Relaxed surfaces of Sc4SiPS2 (I4/mmm)

Miller indices refer to the conventional cell with roughly a = 5.3 Å, c = 10.5 Å. A slab's termination, or an adsorbate's site, needn't be the most stable one. Unless it was free, the lattice is the bulk crystal's, which may come from another functional.

A (100) slab (4 P, 8 S, 16 Sc and 4 Si atoms), relaxed in PBEsol:
32
Lattice="5.2428 0 0 0 10.4576 0 0 0 22.7642" pbc="T T F"
Si 0 0 7.229
P 0 5.229 7.315
S 2.621 2.623 7.428
S 2.621 7.834 7.428
Sc 2.621 0 7.558
Sc 0 2.646 7.594
Sc 2.621 5.229 7.569
Sc 0 7.812 7.594
Sc 0 0 10.003
P 2.621 0 10.09
S 0 2.612 10.092
Sc 2.621 2.595 10.08
Sc 0 5.229 10.063
Si 2.621 5.229 10.129
S 0 7.846 10.092
Sc 2.621 7.863 10.08
Si 0 0 12.635
Sc 2.621 0 12.701
Sc 0 2.634 12.684
S 2.621 2.617 12.672
P 0 5.229 12.675
Sc 0 7.823 12.684
S 2.621 7.84 12.672
Sc 2.621 5.229 12.762
Sc 0 0 15.195
Sc 2.621 2.583 15.17
Sc 0 5.229 15.206
Sc 2.621 7.875 15.17
S 0 2.605 15.336
S 0 7.852 15.336
P 2.621 0 15.45
Si 2.621 5.229 15.535

A (001) slab (3 P, 6 S, 12 Sc and 3 Si atoms), relaxed in PBEsol with the first 8 atoms held:
24
Lattice="5.2428 0 0 0 5.2428 0 0 0 28.0012" pbc="T T F"
P 0 0 12.679
Sc 2.621 0 12.679
Sc 0 2.621 12.679
Si 2.621 2.621 12.679
Sc 0 0 15.264
S 2.621 0 15.293
S 0 2.621 15.293
Sc 2.621 2.621 15.322
Si 0 0 7.36
P 2.621 2.621 7.396
Sc 2.621 0 7.561
Sc 0 2.621 7.561
Sc 2.621 2.621 10.035
Sc 0 0 10.077
S 2.621 0 10.084
S 0 2.621 10.084
Si 0 0 17.895
Sc 2.621 0 17.906
Sc 0 2.621 17.906
P 2.621 2.621 17.886
Sc 2.621 2.621 20.344
Sc 0 0 20.407
S 2.621 0 20.669
S 0 2.621 20.669
